Relaxed surfaces of CuAl3La (P4/nmm)

Miller indices refer to the conventional cell with roughly a = 4.3 Å, c = 10.8 Å. A slab's termination, or an adsorbate's site, needn't be the most stable one. Unless it was free, the lattice is the bulk crystal's, which may come from another functional.

A (001) slab (6 Al, 2 Cu and 2 La atoms), relaxed in r2SCAN:
10
Lattice="4.3282 0 0 0 4.3282 0 0 0 23.4421" pbc="T T F"
La 3.246 3.246 7.887
Al 1.082 1.082 8.564
Al 3.246 1.082 10.28
Al 1.082 3.246 10.28
Cu 3.246 3.246 11.549
Cu 1.082 1.082 11.893
Al 3.246 1.082 13.162
Al 1.082 3.246 13.162
Al 3.246 3.246 14.878
La 1.082 1.082 15.555
